Relaxed surfaces of FeSn (P6/mmm)

Miller indices refer to the conventional cell with roughly a = 5.3 Å, c = 4.5 Å. A slab's termination, or an adsorbate's site, needn't be the most stable one. Unless it was free, the lattice is the bulk crystal's, which may come from another functional.

A (0001) slab with Cl added as an adsorbate (ClFe18Sn18, net moment 38.8 μB), relaxed in RPBE with the first 18 atoms held:
37
Lattice="0 9.2804 0 -8.037 4.6402 0 0 0 21.0743" pbc="T T F"
Sn -2.679 1.547 5.828
Sn -5.358 3.093 5.828
Sn 0 3.093 5.828
Sn -5.358 6.187 5.828
Sn 0 6.187 5.828
Sn -2.679 7.734 5.828
Sn 0 0 8.155
Fe -4.019 2.32 8.155
Fe -1.34 2.32 8.155
Fe -5.358 4.64 8.155
Sn -2.679 4.64 8.155
Fe 0 4.64 8.155
Fe -6.698 6.96 8.155
Fe -4.019 6.96 8.155
Fe -1.34 6.96 8.155
Sn -5.358 9.28 8.155
Fe -2.679 9.28 8.155
Fe -6.698 11.6 8.155
Sn -2.662 1.557 10.441
Sn -5.358 3.093 10.428
Sn -5.375 6.197 10.441
Sn 0 6.167 10.441
Sn -2.679 7.734 10.428
Sn 0 3.093 10.486
Fe -4.007 2.344 12.633
Fe -5.384 4.638 12.633
Fe -1.355 6.939 12.633
Fe -4.03 6.984 12.633
Fe -2.653 9.278 12.633
Fe -6.682 11.579 12.633
Fe -1.408 2.281 12.759
Fe 0 4.719 12.759
Fe -6.629 6.921 12.759
Sn -2.755 4.684 13.055
Sn 0 9.192 13.055
Sn -5.282 9.324 13.055
Cl 0 3.093 14.594
